Relaxed structures: Cmcm ZrSi(010) on P-3m1 CaCd2P2(0001)

6 cells of ZrSi(010) on 5 of CaCd2P2(0001), with [100] along [1-100]; the film is strained by −1.6% and −5.0% in the plane and +1.2% along its normal. The learned potential PET-MAD placed the film on the substrate, for up to three pairs of terminations. DFT then relaxed up to 6 Å on each side of the interface, with the rest of the substrate held and the rest of the film rigid, and the same atoms of each slab alone.

The interface (20 Ca, 40 Cd, 40 P, 36 Si and 36 Zr atoms), relaxed in r2SCAN+rVV10:
172
Lattice="0 7.4086 0 -10.6934 -3.7043 0 0 0 56" pbc="T T F"
Cd -8.557 -2.467 7.145
Cd -6.419 1.237 7.145
Cd -2.141 1.237 7.145
Cd -4.28 4.941 7.145
Cd -0.003 4.941 7.145
P -6.42 -1.233 7.683
P -8.559 2.472 7.683
P -4.281 2.471 7.683
P -0.004 2.471 7.683
P -2.143 6.176 7.683
Ca -8.554 0.002 9.467
Ca -4.277 0.002 9.467
Ca 0 0.002 9.467
Ca -6.416 3.706 9.467
Ca -2.138 3.706 9.467
P -8.555 -2.469 11.126
P -6.416 1.235 11.126
P -2.139 1.235 11.126
P -4.277 4.939 11.126
P 0 4.94 11.126
Cd -6.416 -1.235 11.962
Cd -8.555 2.469 11.962
Cd -4.277 2.47 11.962
Cd 0 2.47 11.962
Cd -2.139 6.174 11.962
Cd -8.555 -2.469 13.894
Cd -6.416 1.235 13.894
Cd -2.139 1.235 13.894
Cd -4.277 4.939 13.894
Cd 0 4.939 13.894
P -6.416 -1.235 14.753
P -8.555 2.469 14.753
P -4.277 2.47 14.753
P 0 2.47 14.753
P -2.139 6.174 14.753
Ca -8.555 0 16.433
Ca -4.277 0 16.433
Ca 0 0 16.433
Ca -6.416 3.704 16.433
Ca -2.139 3.704 16.433
P -8.555 -2.469 18.113
P -6.416 1.235 18.113
P -2.139 1.235 18.113
P -4.277 4.939 18.113
P 0 4.939 18.113
Cd -6.416 -1.235 18.973
Cd -8.555 2.469 18.973
Cd -4.277 2.47 18.973
Cd 0 2.47 18.973
Cd -2.139 6.174 18.973
Cd -8.555 -2.469 20.904
Cd -6.416 1.235 20.904
Cd -2.139 1.235 20.904
Cd -4.277 4.939 20.904
Cd 0 4.939 20.904
P -6.416 -1.235 21.764
P -8.555 2.469 21.764
P -4.277 2.47 21.764
P 0 2.47 21.764
P -2.139 6.174 21.764
Ca -8.555 0 23.444
Ca -4.277 0 23.444
Ca 0 0 23.444
Ca -6.416 3.704 23.444
Ca -2.139 3.704 23.444
P -8.555 -2.469 25.124
P -6.416 1.235 25.124
P -2.139 1.235 25.124
P -4.277 4.939 25.124
P 0 4.939 25.124
Cd -6.416 -1.235 25.984
Cd -8.555 2.469 25.984
Cd -4.277 2.47 25.984
Cd 0 2.47 25.984
Cd -2.139 6.174 25.984
Cd -8.555 -2.469 27.915
Cd -6.416 1.235 27.915
Cd -2.139 1.235 27.915
Cd -4.277 4.939 27.915
Cd 0 4.939 27.915
P -6.406 -1.239 28.722
P -4.288 2.466 28.722
P -8.575 2.464 28.799
P 0 2.515 28.787
P -2.118 6.168 28.798
Ca -8.361 -0.043 30.428
Ca -0.002 0.188 30.423
Ca -2.335 3.661 30.429
Ca -4.266 0.001 30.46
Ca -6.43 3.704 30.461
P -8.599 -2.408 32.059
P -6.322 1.247 32.066
P -2.102 1.294 32.058
P -4.376 4.952 32.06
Cd -6.482 -1.221 33.112
Cd -4.216 2.486 33.113
Cd -8.07 2.712 33.216
Cd -2.631 6.415 33.217
Cd -0.004 1.851 33.403
P -0.008 5.577 33.987
Si -0.007 3.729 35.362
Si -7.131 0.01 35.463
Si -3.594 -0.008 35.52
Si -7.11 3.696 35.512
Si -3.584 3.716 35.457
Si -0.009 7.386 35.458
Zr -1.825 1.856 36.05
Zr -8.886 -1.851 36.051
Zr -5.364 -1.853 36.153
Zr -5.346 1.846 36.15
Zr -8.885 1.851 36.181
Zr -1.823 5.552 36.182
Zr -7.134 -0.035 38.245
Zr -3.575 3.669 38.24
Zr -0.007 3.683 38.176
Zr -0.01 7.369 38.213
Zr -3.569 -0.029 38.26
Zr -7.14 3.675 38.256
Si -8.927 -1.876 38.873
Si -8.92 1.82 38.916
Si -5.355 1.824 38.906
Si -1.783 1.829 38.872
Si -5.354 5.528 38.908
Si -1.79 5.523 38.915
Si -7.137 -1.877 40.488
Si -7.137 1.828 40.488
Si -3.573 1.828 40.488
Si -0.008 1.828 40.488
Si -3.573 5.532 40.488
Si -0.008 5.532 40.488
Zr -8.919 -0.024 41.192
Zr -5.355 -0.024 41.192
Zr -1.79 -0.024 41.192
Zr -8.919 3.68 41.192
Zr -5.355 3.68 41.192
Zr -1.79 3.68 41.192
Zr -7.137 -1.876 43.255
Zr -7.137 1.828 43.255
Zr -3.573 1.828 43.255
Zr -0.008 1.828 43.255
Zr -3.573 5.532 43.255
Zr -0.008 5.532 43.255
Si -8.919 -0.024 43.957
Si -5.355 -0.024 43.957
Si -1.79 -0.024 43.957
Si -8.919 3.68 43.957
Si -5.355 3.68 43.957
Si -1.79 3.68 43.957
Si -7.135 -0.024 45.525
Si -3.57 -0.024 45.525
Si -7.135 3.68 45.525
Si -3.57 3.68 45.525
Si -0.006 3.68 45.525
Si -0.006 7.385 45.525
Zr -8.917 -1.877 46.17
Zr -8.917 1.827 46.17
Zr -5.352 1.827 46.17
Zr -1.788 1.827 46.17
Zr -5.352 5.531 46.17
Zr -1.788 5.531 46.17
Zr -7.136 -0.025 48.327
Zr -3.571 -0.025 48.327
Zr -7.136 3.679 48.327
Zr -3.571 3.679 48.327
Zr -0.007 3.679 48.327
Zr -0.007 7.383 48.327
Si -8.918 -1.877 48.91
Si -8.918 1.827 48.91
Si -5.354 1.827 48.91
Si -1.79 1.827 48.91
Si -5.354 5.532 48.91
Si -1.79 5.532 48.91

The strained slab of Cmcm ZrSi(010) alone (36 Si and 36 Zr atoms), relaxed in r2SCAN+rVV10:
72
Lattice="0 7.4086 0 -10.6934 -3.7043 0 0 0 26.88" pbc="T T F"
Si -7.141 0.043 6.691
Si -3.576 0.042 6.691
Si -0.011 0.042 6.691
Si -7.141 3.747 6.691
Si -3.576 3.747 6.691
Si -0.012 3.747 6.691
Zr -8.923 -1.81 7.305
Zr -5.358 -1.81 7.305
Zr -8.923 1.895 7.305
Zr -5.358 1.895 7.305
Zr -1.794 1.895 7.305
Zr -1.794 5.599 7.305
Zr -7.14 0.043 9.465
Zr -3.576 0.043 9.465
Zr -0.011 0.043 9.465
Zr -7.14 3.747 9.465
Zr -3.576 3.747 9.465
Zr -0.011 3.747 9.465
Si -8.922 -1.809 10.107
Si -5.358 -1.809 10.107
Si -8.922 1.895 10.107
Si -5.358 1.895 10.107
Si -1.793 1.895 10.107
Si -1.793 5.599 10.107
Si -7.14 -1.809 11.705
Si -7.14 1.895 11.705
Si -3.576 1.895 11.705
Si -0.011 1.895 11.705
Si -3.576 5.599 11.705
Si -0.011 5.599 11.705
Zr -8.922 0.043 12.409
Zr -5.358 0.043 12.409
Zr -1.793 0.043 12.409
Zr -8.922 3.747 12.409
Zr -5.358 3.747 12.409
Zr -1.793 3.747 12.409
Zr -7.14 -1.809 14.472
Zr -7.14 1.896 14.472
Zr -3.576 1.895 14.472
Zr -0.011 1.895 14.472
Zr -3.576 5.6 14.472
Zr -0.011 5.6 14.472
Si -8.922 0.043 15.174
Si -5.358 0.043 15.174
Si -1.793 0.043 15.174
Si -8.922 3.748 15.174
Si -5.358 3.748 15.174
Si -1.793 3.748 15.174
Si -7.138 0.043 16.742
Si -3.573 0.043 16.742
Si -0.009 0.043 16.742
Si -7.138 3.748 16.742
Si -3.573 3.748 16.742
Si -0.009 3.747 16.742
Zr -8.92 -1.81 17.387
Zr -5.355 -1.81 17.387
Zr -8.92 1.894 17.387
Zr -5.355 1.894 17.387
Zr -1.791 1.894 17.387
Zr -1.791 5.599 17.387
Zr -7.139 0.042 19.544
Zr -3.574 0.042 19.544
Zr -0.01 0.042 19.544
Zr -7.139 3.747 19.544
Zr -3.574 3.746 19.544
Zr -0.01 3.747 19.544
Si -8.921 -1.81 20.127
Si -5.357 -1.81 20.127
Si -8.921 1.895 20.127
Si -5.357 1.895 20.127
Si -1.792 1.895 20.127
Si -1.792 5.599 20.127
